Relaxed point defects in InAlN2 (Pna21)

Each is one defect in a periodic cell, named by the atoms that it adds and removes. Nearby atoms may have rearranged, and its site needn't be the most stable one. Unless it was free, the lattice is the bulk crystal's, which may come from another functional.

One interstitial H atom (Al16HIn16N32, charge +1), loosely relaxed in r2SCAN:
65
Lattice="-5.714 -6.6458 5.3594 5.714 -6.6458 5.3594 -5.714 6.6458 5.3594" pbc="T T T"
N -2.249 2.346 2.17
In -0.525 -0.836 2.68
N -0.328 -4.008 4.573
N -3.184 0.685 4.572
N -3.432 -2.352 4.858
N -0.593 -0.981 4.859
In -5.187 -5.838 5.35
In -2.324 -4.158 5.344
In 3.375 -4.157 5.333
Al -5.248 -2.487 5.264
In -5.188 0.826 5.334
In 0.539 -5.804 5.39
Al 0.442 -2.487 5.373
Al -2.415 -0.833 5.364
In -2.34 2.5 5.366
Al -5.278 4.16 5.372
H -6.516 -2.548 6.996
N 3.189 -7.331 7.25
N -5.497 -2.645 7.203
N -2.544 -0.687 7.249
N -2.514 -7.329 7.259
N 0.332 -2.637 7.255
N -5.37 4.017 7.253
N -5.108 -5.689 7.536
N -2.288 -4.287 7.532
N -5.098 1.016 7.514
N -7.968 2.338 7.539
N -2.252 2.346 7.539
N 0.591 -5.658 7.552
In 2.348 -9.153 8.026
In -3.373 -9.144 8.04
In -0.518 -7.468 8.022
In -0.522 -0.822 8.036
Al -3.287 0.85 8.05
Al -6.142 2.511 8.049
Al -3.289 -5.82 8.059
Al 2.421 -5.811 8.053
Al -6.16 -4.262 8.104
Al -0.442 -4.148 8.058
In -3.327 -2.485 8.059
In -6.239 -0.662 8.128
N -0.329 -10.666 9.926
N -3.185 -5.965 9.939
N -6.042 -4.017 9.947
N -0.343 -4.002 9.936
N -8.9 0.676 9.931
N -3.198 0.678 9.928
N -3.444 -8.992 10.223
N -0.583 -7.629 10.205
N -9.164 -2.348 10.221
N -3.465 -2.346 10.202
N -6.301 -0.97 10.246
N -0.6 -0.981 10.212
Al -2.409 -7.482 10.726
In -5.181 -5.842 10.725
In -2.333 -4.151 10.72
Al -5.279 -2.493 10.742
Al -8.14 -0.839 10.742
Al -2.421 -0.833 10.728
N -2.485 -7.345 12.621
N -5.368 -2.644 12.619
N -5.114 -5.68 12.895
In -3.392 -9.15 13.408
Al -3.292 -5.817 13.409
Al -6.142 -4.167 13.403

One interstitial H atom (Al16HIn16N32, charge -1), loosely relaxed in r2SCAN:
65
Lattice="-5.714 -6.6458 5.3594 5.714 -6.6458 5.3594 -5.714 6.6458 5.3594" pbc="T T T"
N -2.239 2.342 2.159
In -0.536 -0.824 2.639
N -0.329 -4.008 4.543
N -3.186 0.687 4.538
N -3.447 -2.347 4.816
N -0.589 -0.988 4.819
In -2.334 -4.154 5.311
In 3.385 -4.149 5.341
Al 0.458 -2.49 5.332
Al -2.418 -0.831 5.333
In -2.343 2.489 5.347
In -5.172 -5.809 5.362
In 0.516 -5.816 5.361
Al -5.26 -2.492 5.366
In -5.171 0.798 5.358
Al -5.282 4.158 5.365
N -2.53 -7.364 7.238
N 3.171 -7.323 7.246
N 0.412 -2.652 7.186
N -2.552 -0.629 7.18
N -5.382 3.996 7.244
N -5.333 -2.646 7.254
N -2.281 -4.404 7.435
N -5.121 -5.676 7.547
N 0.576 -5.628 7.537
N -5.128 0.972 7.537
N -7.987 2.338 7.515
N -2.267 2.342 7.528
In -3.381 -9.163 8.016
In 2.316 -9.151 7.996
In -0.526 -7.44 8.028
Al -3.299 -5.842 8.027
Al 2.407 -5.794 8.031
Al -6.129 -4.157 8.048
In -3.288 -2.515 8.045
In -0.569 -0.895 8.047
In -6.213 -0.839 8.031
Al -3.301 0.835 8.033
Al -6.16 2.479 8.029
Al -0.5 -4.069 8.058
H -1.514 -2.498 8.711
N -0.329 -10.653 9.929
N -3.185 -5.964 9.919
N -6.059 -4.013 9.934
N -8.906 0.668 9.9
N -3.196 0.68 9.92
N -0.3 -4.051 9.961
N -3.431 -8.989 10.181
N -0.585 -7.635 10.209
N -9.167 -2.353 10.2
N -6.318 -0.976 10.212
N -3.503 -2.34 10.273
N -0.567 -0.932 10.285
Al -2.407 -7.482 10.715
In -5.194 -5.84 10.707
In -2.327 -4.123 10.68
Al -5.305 -2.491 10.745
Al -8.142 -0.84 10.716
Al -2.423 -0.841 10.725
N -2.499 -7.336 12.597
N -5.415 -2.639 12.624
N -5.136 -5.696 12.89
In -3.362 -9.152 13.376
Al -3.302 -5.826 13.385
Al -6.157 -4.176 13.407

One interstitial Li atom (Al40In40LiN80, charge +1), relaxed in r2SCAN:
161
Lattice="0 13.2915 0 5.714 6.6458 -10.7188 -11.428 6.6458 -5.3594" pbc="T T T"
N -2.517 12.625 -14.191
N -5.418 17.304 -14.186
N -2.479 19.182 -14.191
N -5.37 23.942 -14.183
N -2.249 15.713 -13.961
N -5.113 14.281 -13.911
N -5.105 20.903 -13.908
N -2.255 22.264 -13.905
In -3.372 10.791 -13.405
In -6.227 12.47 -13.398
In -0.52 12.469 -13.401
Al -3.28 14.157 -13.407
Al -6.169 15.773 -13.387
Al -0.409 15.754 -13.359
In -6.263 19.132 -13.399
Al -3.278 20.744 -13.399
Al -6.139 22.421 -13.385
Al -0.431 22.439 -13.386
In -3.501 17.435 -13.303
In -0.462 19.204 -13.31
N -0.336 9.284 -11.504
N -3.183 13.994 -11.524
N 2.52 13.978 -11.504
N -6.047 15.932 -11.505
N -0.336 15.93 -11.494
N -3.188 20.606 -11.515
N 2.52 20.623 -11.502
N -6.045 22.571 -11.501
N -3.449 10.949 -11.228
N 2.26 10.946 -11.226
N -6.305 12.314 -11.219
N -0.594 12.316 -11.228
N -3.459 17.591 -11.173
N 2.251 17.594 -11.231
N -6.31 18.956 -11.223
N -0.589 18.969 -11.182
In -2.336 9.142 -10.733
In 3.38 9.154 -10.726
Al -5.275 10.802 -10.708
Al 0.434 10.805 -10.708
Al -8.133 12.457 -10.704
Al -2.419 12.465 -10.719
Al 3.29 12.455 -10.711
In -5.187 14.114 -10.726
In 0.528 14.105 -10.712
In -8.052 15.794 -10.726
In -2.328 15.787 -10.695
In 3.367 15.798 -10.719
Al -5.296 17.447 -10.68
Al 0.438 17.447 -10.69
Al -8.139 19.097 -10.714
Al -2.421 19.107 -10.682
Al 3.285 19.099 -10.706
In -5.188 20.752 -10.723
In 0.536 20.782 -10.686
In -8.046 22.434 -10.719
N 3.2 5.956 -8.822
N -5.373 10.652 -8.821
N 0.332 10.651 -8.828
N -8.232 12.609 -8.816
N -2.519 12.617 -8.836
N 3.18 12.607 -8.829
N -5.384 17.297 -8.807
N 0.344 17.296 -8.813
N -8.236 19.239 -8.835
N -2.519 19.251 -8.809
N -2.259 8.983 -8.552
N -5.118 7.622 -8.542
N 0.598 7.621 -8.525
N -7.979 8.979 -8.525
N 3.444 8.984 -8.548
N -5.12 14.265 -8.541
N 0.593 14.272 -8.54
N -7.975 15.636 -8.549
N -2.262 15.637 -8.531
N 3.461 15.632 -8.543
In -9.092 10.792 -8.053
In -3.36 10.79 -8.07
Al -9.026 20.748 -8.06
Al -3.292 7.48 -8.024
Al 2.425 7.473 -8.021
Al -6.144 9.131 -8.029
Al -0.435 9.133 -8.026
In 2.329 10.784 -8.047
In -6.232 12.468 -8.047
In -0.521 12.47 -8.046
Al -9.016 14.138 -8.043
Al -3.293 14.126 -8.024
Al 2.419 14.129 -8.027
Al -6.153 15.775 -8.023
Al -0.434 15.781 -8.019
In -9.096 17.429 -8.047
In -3.383 17.437 -8.031
In 2.345 17.431 -8.032
In -6.242 19.118 -8.042
In -0.519 19.111 -8.033
N -8.96 7.259 -6.18
N -8.939 14.012 -6.158
N -3.197 7.33 -6.142
N 2.523 7.328 -6.14
N -6.063 9.287 -6.133
N -0.336 9.284 -6.146
N -3.201 13.974 -6.142
N 2.521 13.976 -6.144
N -6.054 15.922 -6.139
N -0.339 15.931 -6.14
N 2.266 4.298 -5.853
N -0.596 5.666 -5.858
N -3.421 10.945 -5.886
N 2.26 10.944 -5.872
N -0.594 12.313 -5.869
N -9.174 17.578 -5.865
N -3.456 17.593 -5.858
N -6.316 18.956 -5.865
N -9.145 10.942 -5.849
N -6.33 12.286 -5.842
In -8.113 9.039 -5.488
In -10.947 7.449 -5.363
In -5.192 7.458 -5.361
In 0.522 7.466 -5.367
In -2.325 9.138 -5.365
Al -5.213 10.801 -5.396
Al 0.435 10.803 -5.352
Al -8.178 12.519 -5.406
Al -2.413 12.462 -5.352
In -10.938 14.122 -5.367
In -5.196 14.106 -5.362
In 0.517 14.111 -5.374
In -8.049 15.803 -5.36
In -2.337 15.794 -5.361
Al -8.142 19.076 -5.351
Al 0.436 4.156 -5.345
Al -2.422 5.81 -5.345
Al -10.993 10.804 -5.348
Al -10.999 17.444 -5.349
Al -5.28 17.447 -5.348
Li -7.234 10.831 -4.073
N -5.377 4.015 -3.466
N 0.342 4.009 -3.461
N -2.519 5.964 -3.464
N -5.406 10.672 -3.477
N 0.333 10.652 -3.469
N -2.529 12.607 -3.468
N -5.115 7.621 -3.184
N 0.588 7.628 -3.19
N -2.272 8.997 -3.188
N -5.098 14.298 -3.19
N 0.584 14.265 -3.199
N -2.255 15.642 -3.184
Al -0.431 2.488 -2.672
In -3.375 4.147 -2.685
In -0.521 5.826 -2.688
Al -3.288 7.48 -2.666
Al -0.442 9.137 -2.672
In -3.378 10.793 -2.684
In -0.525 12.466 -2.69
Al -3.276 14.136 -2.666
N -0.328 2.638 -0.788
N -0.353 9.288 -0.789
N -0.595 5.665 -0.508
N -0.609 12.3 -0.511

One interstitial Mg atom (Al16In16MgN32, charge +2), loosely relaxed in r2SCAN:
65
Lattice="-5.714 -6.6458 5.3594 5.714 -6.6458 5.3594 -5.714 6.6458 5.3594" pbc="T T T"
In -0.526 -0.835 2.689
N -3.268 0.782 4.545
N -0.381 -3.973 4.627
N -3.382 -2.357 4.918
N -0.64 -1.019 4.907
In -2.464 -4.381 5.091
In 3.404 -4.154 5.328
Al 0.58 -2.477 5.291
Al -2.509 -0.676 5.264
In -5.251 -5.834 5.429
In 0.513 -5.827 5.352
Al -5.263 -2.484 5.387
In -5.244 0.847 5.385
In -2.337 2.522 5.371
Al -5.299 4.147 5.389
Mg -1.583 -2.492 6.445
N -2.53 -7.297 7.234
N 0.288 -2.61 7.23
N -2.495 -0.765 7.234
N 3.186 -7.319 7.295
N -5.438 -2.631 7.26
N -5.384 4.004 7.272
N -2.27 -4.204 7.434
N 0.578 -5.667 7.522
N 3.421 -4.289 7.505
N -2.26 2.317 7.542
N -5.135 -5.656 7.581
N -5.124 0.971 7.562
N -7.992 2.33 7.613
In -3.358 -9.146 7.981
In 2.312 -9.128 8.042
In -0.536 -7.451 8.043
Al -3.287 -5.77 8.032
Al 2.393 -5.781 8.024
In -6.292 -0.807 8.033
Al -6.201 -4.153 8.058
Al -0.421 -4.199 8.091
Al -3.292 0.807 8.051
Al -6.143 2.494 8.076
In -3.564 -2.501 8.201
In -0.467 -0.702 8.157
N -0.297 -10.659 9.936
N -3.18 -5.94 9.916
N -6.067 -3.996 9.935
N -0.383 -3.999 9.948
N -9.04 0.52 9.854
N -3.197 0.668 9.934
N -3.382 -8.99 10.151
N -0.567 -7.618 10.215
N -9.197 -2.378 10.215
N -6.338 -0.971 10.211
N -3.485 -2.346 10.309
N -0.623 -0.985 10.268
Al -2.394 -7.473 10.696
In -5.199 -5.82 10.679
Al -8.161 -0.885 10.724
In -2.357 -4.145 10.774
Al -5.324 -2.479 10.77
Al -2.443 -0.831 10.775
N -2.555 -7.35 12.567
N -5.4 -2.617 12.642
N -5.132 -5.633 12.842
Al -3.34 -5.853 13.345
In -3.391 -9.15 13.396
Al -6.151 -4.144 13.412

One interstitial B atom (Al16BIn16N32, charge +3), loosely relaxed in r2SCAN:
65
Lattice="-5.714 -6.6458 5.3594 5.714 -6.6458 5.3594 -5.714 6.6458 5.3594" pbc="T T T"
N -2.296 2.369 2.155
In -0.538 -0.864 2.539
N -0.326 -4.084 4.55
N -3.256 0.743 4.551
N -3.492 -2.383 4.821
N -0.678 -1.086 5.084
Al 0.523 -2.615 5.232
Al -2.605 -0.817 5.18
In 0.538 -5.889 5.315
In -2.329 -4.17 5.326
In 3.395 -4.205 5.333
In -5.262 0.842 5.318
In -2.356 2.525 5.342
Al -5.309 -2.489 5.353
Al -5.264 4.125 5.424
In -5.115 -5.707 5.523
B -0.976 -1.496 6.509
N 0.004 -2.438 7.143
N -2.192 -0.879 7.144
N -2.539 -7.348 7.241
N -5.366 -2.66 7.242
N 3.144 -7.337 7.312
N -5.335 3.96 7.306
N 0.578 -5.576 7.484
N -2.315 -4.34 7.507
N -5.054 0.901 7.491
N -7.932 2.329 7.522
N -2.229 2.297 7.507
N -5.155 -5.689 7.664
In -3.317 -9.176 8.027
In 2.309 -9.205 8.006
In -0.522 -7.422 8.009
Al 2.378 -5.771 8.035
Al -0.529 -4.14 8.032
In -6.239 -0.853 8.022
Al -3.24 0.806 8.002
Al -6.109 2.418 8.035
Al -3.3 -5.851 8.083
Al -6.182 -4.144 8.084
In -3.398 -2.58 8.066
In -0.317 -0.515 8.493
N -0.339 -10.675 9.931
N -0.362 -3.961 9.899
N -3.151 0.612 9.872
N -8.935 0.676 9.927
N -3.206 -5.987 9.952
N -6.08 -4.013 9.952
N -3.417 -9.032 10.215
N -0.607 -7.62 10.191
N -3.461 -2.358 10.221
N -9.205 -2.339 10.169
N -6.33 -0.996 10.191
N -0.575 -0.946 10.469
Al -2.418 -7.496 10.728
In -5.182 -5.789 10.713
In -2.348 -4.16 10.715
Al -5.3 -2.488 10.73
Al -8.148 -0.839 10.715
Al -2.457 -0.864 10.787
N -2.539 -7.341 12.607
N -5.394 -2.602 12.608
N -5.071 -5.6 12.873
In -3.372 -9.128 13.368
Al -3.252 -5.797 13.405
Al -6.138 -4.113 13.401

One interstitial B atom (Al16BIn16N32, charge +1), loosely relaxed in r2SCAN:
65
Lattice="-5.714 -6.6458 5.3594 5.714 -6.6458 5.3594 -5.714 6.6458 5.3594" pbc="T T T"
N -2.245 2.371 2.158
In -0.57 -0.846 2.586
N -0.358 -4.084 4.515
N -3.31 0.793 4.506
N -3.518 -2.387 4.774
N -0.76 -0.982 5.029
Al -2.705 -0.777 5.12
Al 0.414 -2.575 5.227
In 0.545 -5.853 5.308
In 3.362 -4.16 5.341
In -5.288 0.864 5.331
In -2.338 -4.151 5.37
Al -5.314 -2.495 5.357
In -2.302 2.48 5.394
Al -5.226 4.133 5.448
In -5.155 -5.764 5.45
B -1.212 -1.457 6.466
N -0.453 -2.553 6.928
N -2.385 -0.786 7.063
N -5.348 -2.66 7.243
N -2.5 -7.326 7.306
N 3.127 -7.311 7.281
N -5.353 3.988 7.329
N 0.56 -5.555 7.472
N -5.016 0.942 7.49
N -7.92 2.348 7.498
N -5.158 -5.712 7.623
N -2.379 -4.371 7.554
N -2.2 2.292 7.552
In -3.314 -9.179 8.004
In 2.323 -9.202 7.972
In -0.49 -7.434 8.017
Al 2.369 -5.727 8.001
Al -0.569 -4.128 8.017
In -3.373 -2.541 8.048
In -6.165 -0.835 8.042
Al -3.185 0.776 7.998
Al -6.104 2.429 8.023
Al -3.334 -5.869 8.111
Al -6.147 -4.158 8.069
In 0.213 -0.922 8.397
N -6.044 -4.015 9.941
N -0.365 -3.94 9.894
N -3.161 0.64 9.885
N -8.899 0.667 9.948
N -0.352 -10.669 9.955
N -3.226 -5.993 9.98
N -3.489 -8.997 10.23
N -0.6 -7.623 10.185
N -3.451 -2.337 10.214
N -6.294 -0.984 10.219
N -9.089 -2.383 10.424
N -0.559 -0.965 10.4
In -2.358 -4.154 10.694
Al -5.283 -2.491 10.733
Al -2.412 -0.84 10.742
Al -2.415 -7.496 10.755
In -5.197 -5.803 10.762
Al -8.104 -0.836 10.789
N -2.387 -7.295 12.616
N -5.39 -2.642 12.61
N -5.035 -5.637 12.909
Al -3.192 -5.8 13.411
Al -6.117 -4.177 13.436
In -3.291 -9.117 13.507

One interstitial B atom (Al16BIn16N32, charge +2, atomic moments summing to 0.7 μB), loosely relaxed in r2SCAN:
65
Lattice="-5.714 -6.6458 5.3594 5.714 -6.6458 5.3594 -5.714 6.6458 5.3594" pbc="T T T"
N -2.273 2.379 2.158
In -0.558 -0.857 2.57
N -0.348 -4.086 4.532
N -3.289 0.774 4.525
N -3.511 -2.383 4.791
N -0.731 -1.027 5.044
Al -2.665 -0.791 5.145
Al 0.457 -2.59 5.223
In 0.541 -5.869 5.314
In -2.341 -4.159 5.344
In 3.371 -4.179 5.337
In -5.278 0.856 5.323
Al -5.315 -2.491 5.355
In -2.326 2.496 5.38
Al -5.248 4.126 5.447
In -5.147 -5.733 5.492
B -1.126 -1.48 6.481
N -0.252 -2.509 7.014
N -2.295 -0.824 7.101
N -5.357 -2.659 7.243
N -2.519 -7.339 7.278
N 3.136 -7.319 7.29
N -5.342 3.974 7.324
N 0.565 -5.57 7.48
N -2.354 -4.357 7.525
N -5.026 0.921 7.489
N -7.919 2.341 7.507
N -2.213 2.294 7.535
N -5.161 -5.701 7.646
In -3.314 -9.181 8.022
In 2.318 -9.2 7.983
In -0.504 -7.434 8.014
Al 2.372 -5.746 8.014
Al -0.558 -4.142 8.02
In -6.192 -0.84 8.032
Al -3.194 0.775 8
Al -6.101 2.422 8.03
Al -3.321 -5.861 8.096
Al -6.165 -4.15 8.078
In -3.384 -2.556 8.057
In 0.051 -0.772 8.442
N -0.35 -10.67 9.945
N -6.064 -4.012 9.946
N -0.365 -3.947 9.892
N -3.162 0.631 9.882
N -8.924 0.671 9.936
N -3.217 -5.988 9.965
N -3.462 -9.01 10.224
N -0.606 -7.62 10.189
N -3.457 -2.344 10.216
N -6.313 -0.989 10.205
N -9.142 -2.364 10.316
N -0.564 -0.957 10.435
Al -2.419 -7.496 10.737
In -5.195 -5.798 10.733
In -2.357 -4.154 10.702
Al -5.293 -2.489 10.733
Al -8.124 -0.831 10.759
Al -2.432 -0.847 10.756
N -2.456 -7.315 12.61
N -5.392 -2.628 12.61
N -5.043 -5.616 12.885
Al -3.214 -5.791 13.405
Al -6.126 -4.155 13.422
In -3.304 -9.106 13.469

One interstitial Cu atom (Al16CuIn16N32, charge +1), loosely relaxed in r2SCAN:
65
Lattice="-5.714 -6.6458 5.3594 5.714 -6.6458 5.3594 -5.714 6.6458 5.3594" pbc="T T T"
N -2.278 2.335 2.174
In -0.5 -0.837 2.682
N -0.313 -4.021 4.578
N -3.197 0.706 4.575
N -3.461 -2.341 4.837
N -0.586 -0.987 4.863
In -2.363 -4.207 5.229
Al 0.48 -2.496 5.35
Al -2.434 -0.805 5.316
In -5.191 -5.808 5.416
In 0.532 -5.838 5.364
In 3.378 -4.153 5.357
Al -5.284 -2.487 5.369
In -5.182 0.803 5.381
In -2.332 2.499 5.377
Al -5.26 4.147 5.393
Cu -1.639 -2.498 6.948
N -2.525 -7.327 7.258
N 3.218 -7.331 7.28
N 0.374 -2.652 7.266
N -5.461 -2.637 7.251
N -2.5 -0.703 7.252
N -5.358 3.999 7.267
N 0.618 -5.706 7.54
N -2.23 -4.316 7.54
N -5.105 0.963 7.549
N -2.255 2.328 7.55
N -5.115 -5.656 7.573
N -7.958 2.344 7.566
In -3.36 -9.154 8.038
In 2.328 -9.142 8.014
In -6.278 -0.791 8.045
In -0.535 -7.464 8.061
Al -3.286 -5.81 8.06
Al 2.431 -5.82 8.057
Al -6.188 -4.172 8.066
Al -0.365 -4.23 8.108
Al -3.283 0.821 8.063
Al -6.124 2.484 8.056
In -3.628 -2.503 8.234
In -0.425 -0.696 8.153
N -0.333 -10.665 9.95
N -3.183 -5.955 9.939
N -6.051 -3.997 9.942
N -8.94 0.64 9.918
N -3.181 0.663 9.941
N -0.317 -4.021 9.965
N -3.428 -8.994 10.21
N -0.594 -7.621 10.23
N -9.159 -2.355 10.226
N -6.315 -0.978 10.222
N -3.467 -2.352 10.329
N -0.58 -0.978 10.269
Al -2.417 -7.481 10.73
In -5.189 -5.821 10.701
In -2.313 -4.163 10.744
Al -8.137 -0.847 10.742
Al -5.316 -2.487 10.787
Al -2.409 -0.831 10.768
N -2.543 -7.328 12.608
N -5.401 -2.625 12.648
N -5.097 -5.616 12.875
In -3.341 -9.15 13.415
Al -3.291 -5.806 13.398
Al -6.153 -4.143 13.43

One interstitial Cu atom (Al16CuIn16N32, charge +3), loosely relaxed in r2SCAN:
65
Lattice="-5.714 -6.6458 5.3594 5.714 -6.6458 5.3594 -5.714 6.6458 5.3594" pbc="T T T"
N -2.283 2.376 2.156
In -0.509 -0.836 2.67
N -0.276 -4.037 4.557
N -3.228 0.774 4.552
N -0.624 -1.029 4.926
N -3.34 -2.359 4.971
In -2.331 -4.365 5.083
In 3.418 -4.136 5.332
Al 0.555 -2.519 5.278
Al -2.476 -0.672 5.32
In 0.558 -5.855 5.365
In -5.214 -5.817 5.419
Al -5.255 -2.488 5.419
In -5.208 0.84 5.371
In -2.327 2.53 5.38
Al -5.276 4.159 5.387
Cu -1.588 -2.491 6.463
N -2.508 -7.282 7.236
N 0.237 -2.619 7.212
N 3.209 -7.313 7.299
N -5.409 -2.624 7.283
N -2.499 -0.683 7.262
N -5.352 4.016 7.266
N 0.603 -5.666 7.531
N -2.222 -4.169 7.453
N -5.101 0.962 7.532
N -5.127 -5.646 7.583
N -7.959 2.338 7.603
N -2.243 2.361 7.552
In -3.343 -9.123 8.009
In 2.356 -9.132 8.03
In -0.513 -7.452 8.048
Al -3.292 -5.784 8.033
Al 2.417 -5.779 8.039
In -6.264 -0.794 8.044
Al -6.1 2.483 8.036
Al -0.398 -4.208 8.107
Al -6.178 -4.14 8.079
Al -3.282 0.855 8.071
In -3.523 -2.441 8.194
In -0.486 -0.683 8.158
N -0.276 -10.646 9.946
N -3.154 -5.929 9.91
N -8.992 0.566 9.876
N -3.16 0.684 9.944
N -6.051 -4.001 9.956
N -0.35 -3.995 9.954
N -3.389 -8.976 10.179
N -0.547 -7.621 10.219
N -9.176 -2.357 10.2
N -6.315 -0.979 10.216
N -3.456 -2.332 10.306
N -0.592 -0.971 10.268
Al -2.376 -7.469 10.701
In -5.17 -5.809 10.706
Al -8.137 -0.867 10.725
In -2.329 -4.127 10.767
Al -5.292 -2.48 10.775
Al -2.412 -0.82 10.777
N -2.543 -7.334 12.576
N -5.362 -2.61 12.656
N -5.112 -5.629 12.86
In -3.341 -9.13 13.404
Al -3.315 -5.83 13.365
Al -6.128 -4.132 13.425

One interstitial Cu atom (Al16CuIn16N32, charge +2, atomic moments summing to 0.8 μB), loosely relaxed in r2SCAN:
65
Lattice="-5.714 -6.6458 5.3594 5.714 -6.6458 5.3594 -5.714 6.6458 5.3594" pbc="T T T"
N -2.294 2.344 2.167
In -0.496 -0.84 2.679
N -0.308 -4.032 4.579
N -3.207 0.72 4.571
N -3.449 -2.346 4.857
N -0.594 -0.992 4.872
In -2.358 -4.218 5.184
In 3.381 -4.156 5.347
Al 0.487 -2.5 5.314
Al -2.445 -0.79 5.28
In 0.535 -5.851 5.364
In -5.19 -5.8 5.431
Al -5.283 -2.49 5.373
In -5.189 0.8 5.383
In -2.335 2.504 5.376
Al -5.26 4.142 5.402
Cu -1.61 -2.445 6.918
N -2.495 -0.733 7.247
N -2.521 -7.312 7.255
N 3.22 -7.331 7.289
N 0.314 -2.654 7.25
N -5.456 -2.638 7.254
N -5.352 3.996 7.273
N 0.612 -5.711 7.539
N -2.218 -4.243 7.511
N -5.103 0.945 7.548
N -2.251 2.318 7.547
N -5.114 -5.646 7.583
N -7.955 2.341 7.584
In -3.352 -9.152 8.031
In 2.328 -9.14 8.017
In -6.286 -0.799 8.046
In -0.533 -7.472 8.064
Al -3.286 -5.806 8.057
Al 2.425 -5.819 8.054
Al -0.36 -4.252 8.128
Al -6.199 -4.168 8.069
Al -3.287 0.822 8.07
Al -6.113 2.475 8.057
In -0.387 -0.67 8.2
In -3.644 -2.54 8.261
N -3.172 -5.942 9.93
N -6.055 -3.997 9.943
N -8.95 0.632 9.915
N -3.178 0.655 9.939
N -0.329 -10.666 9.951
N -0.324 -4.02 9.971
N -3.425 -8.993 10.206
N -0.591 -7.625 10.231
N -9.166 -2.354 10.218
N -6.318 -0.982 10.219
N -3.466 -2.355 10.337
N -0.579 -0.978 10.286
Al -2.413 -7.479 10.723
In -5.186 -5.818 10.692
Al -8.138 -0.848 10.738
In -2.311 -4.162 10.77
Al -5.321 -2.488 10.792
Al -2.411 -0.832 10.778
N -2.558 -7.335 12.602
N -5.397 -2.625 12.653
N -5.096 -5.614 12.866
In -3.339 -9.15 13.418
Al -3.293 -5.81 13.397
Al -6.149 -4.141 13.432

One interstitial C atom (Al16CIn16N32, charge +2), loosely relaxed in r2SCAN:
65
Lattice="-5.714 -6.6458 5.3594 5.714 -6.6458 5.3594 -5.714 6.6458 5.3594" pbc="T T T"
In -0.451 -0.861 2.571
N -3.214 0.816 4.46
N -0.344 -4.005 4.565
N -0.482 -0.961 4.731
Al -2.227 -0.571 5.045
In 0.529 -5.841 5.318
In 3.414 -4.167 5.312
Al 0.453 -2.493 5.344
In -5.158 0.807 5.348
Al -5.258 4.133 5.337
In -5.175 -5.823 5.358
In -2.284 -4.186 5.44
In -2.348 2.567 5.361
Al -5.333 -2.485 5.493
N -3.327 -2.087 5.489
C -3.033 -1.623 6.791
N -2.389 -0.461 6.942
N -2.527 -7.403 7.243
N 0.289 -2.647 7.224
N -5.363 3.952 7.21
N 3.217 -7.324 7.253
N -5.543 -2.716 7.32
N -5.117 -5.679 7.532
N 0.57 -5.693 7.478
N 3.398 -4.331 7.459
N -5.102 0.944 7.528
N -2.24 2.358 7.537
In 2.353 -9.196 7.647
N -2.255 -4.444 7.582
N -7.959 2.306 7.551
In -3.382 -9.172 8.05
Al 2.373 -5.791 7.967
Al -0.439 -4.192 8.036
Al -3.292 0.901 8.032
In -0.542 -7.458 8.054
Al -3.298 -5.921 8.05
Al -6.259 -4.242 8.058
In -6.257 -0.843 8.051
In -0.45 -0.837 8.052
Al -6.133 2.465 8.051
In -3.626 -2.936 8.313
N -0.255 -10.63 9.939
N -3.178 -6.014 9.932
N -6.057 -4.032 9.936
N -0.301 -4.032 9.908
N -3.171 0.638 9.877
N -8.896 0.712 9.953
N -3.431 -9.028 10.221
N -0.566 -7.631 10.236
N -9.171 -2.32 10.161
N -6.312 -0.984 10.218
N -0.594 -0.993 10.2
N -3.456 -2.426 10.392
Al -2.408 -7.518 10.747
In -5.146 -5.816 10.721
In -2.239 -4.273 10.72
Al -2.406 -0.851 10.705
Al -8.137 -0.84 10.722
Al -5.346 -2.5 10.76
N -2.533 -7.335 12.619
N -5.418 -2.633 12.64
N -5.117 -5.672 12.899
In -3.385 -9.173 13.346
Al -3.294 -5.832 13.433
Al -6.135 -4.162 13.429

One interstitial C atom (Al16CIn16N32, charge +4), loosely relaxed in r2SCAN:
65
Lattice="-5.714 -6.6458 5.3594 5.714 -6.6458 5.3594 -5.714 6.6458 5.3594" pbc="T T T"
N -2.274 2.394 2.181
In -0.521 -0.873 2.695
In 2.253 -2.716 2.752
Al -2.966 0.822 2.792
N -0.311 -4 4.563
N -3.198 0.697 4.591
N -3.464 -2.321 4.839
N -0.602 -0.99 4.854
In -2.347 -4.091 5.149
In 0.519 -5.865 5.172
In -5.192 -5.825 5.328
In 3.4 -4.14 5.369
Al -5.261 -2.52 5.401
Al 0.443 -2.478 5.371
Al -2.41 -0.844 5.375
In -5.185 0.831 5.382
In -2.312 2.53 5.369
Al -5.256 4.193 5.393
N 3.167 -7.336 7.242
N -2.253 -6.883 7.186
C -1.48 -5.73 7.284
N -5.346 -2.677 7.262
N 0.396 -2.604 7.256
N -2.488 -0.699 7.253
N -5.365 4.007 7.259
N -0.121 -5.73 7.387
N -5.208 -5.697 7.51
N -2.162 -4.516 7.47
N -5.093 0.971 7.548
N -7.96 2.342 7.54
N -2.232 2.32 7.527
In 2.356 -9.168 8.007
In -6.234 -0.834 7.978
Al -6.146 2.469 8.037
Al -6.153 -4.157 8.065
Al -0.372 -3.974 8.143
In -3.439 -2.383 8.074
In -0.5 -0.806 8.061
Al -3.271 0.813 8.05
In -0.451 -7.794 8.208
Al -3.525 -5.793 8.169
N -0.332 -10.642 9.926
N -6.049 -4.035 9.928
N -8.904 0.71 9.91
N -3.173 0.691 9.943
N -3.222 -5.957 9.962
N -0.309 -3.988 9.966
N -3.438 -8.981 10.194
N -3.425 -2.364 10.203
N -6.285 -1.013 10.157
N -0.586 -0.977 10.228
N -0.587 -7.629 10.284
N -9.134 -2.299 10.304
Al -8.081 -0.785 10.631
Al -2.434 -7.476 10.744
In -2.328 -4.152 10.74
Al -5.271 -2.515 10.688
Al -2.402 -0.834 10.719
In -5.233 -5.837 10.76
N -2.51 -7.33 12.61
N -5.34 -2.732 12.563
N -5.107 -5.698 12.906
Al -3.29 -5.817 13.388
Al -6.124 -4.218 13.416
In -3.344 -9.095 13.453
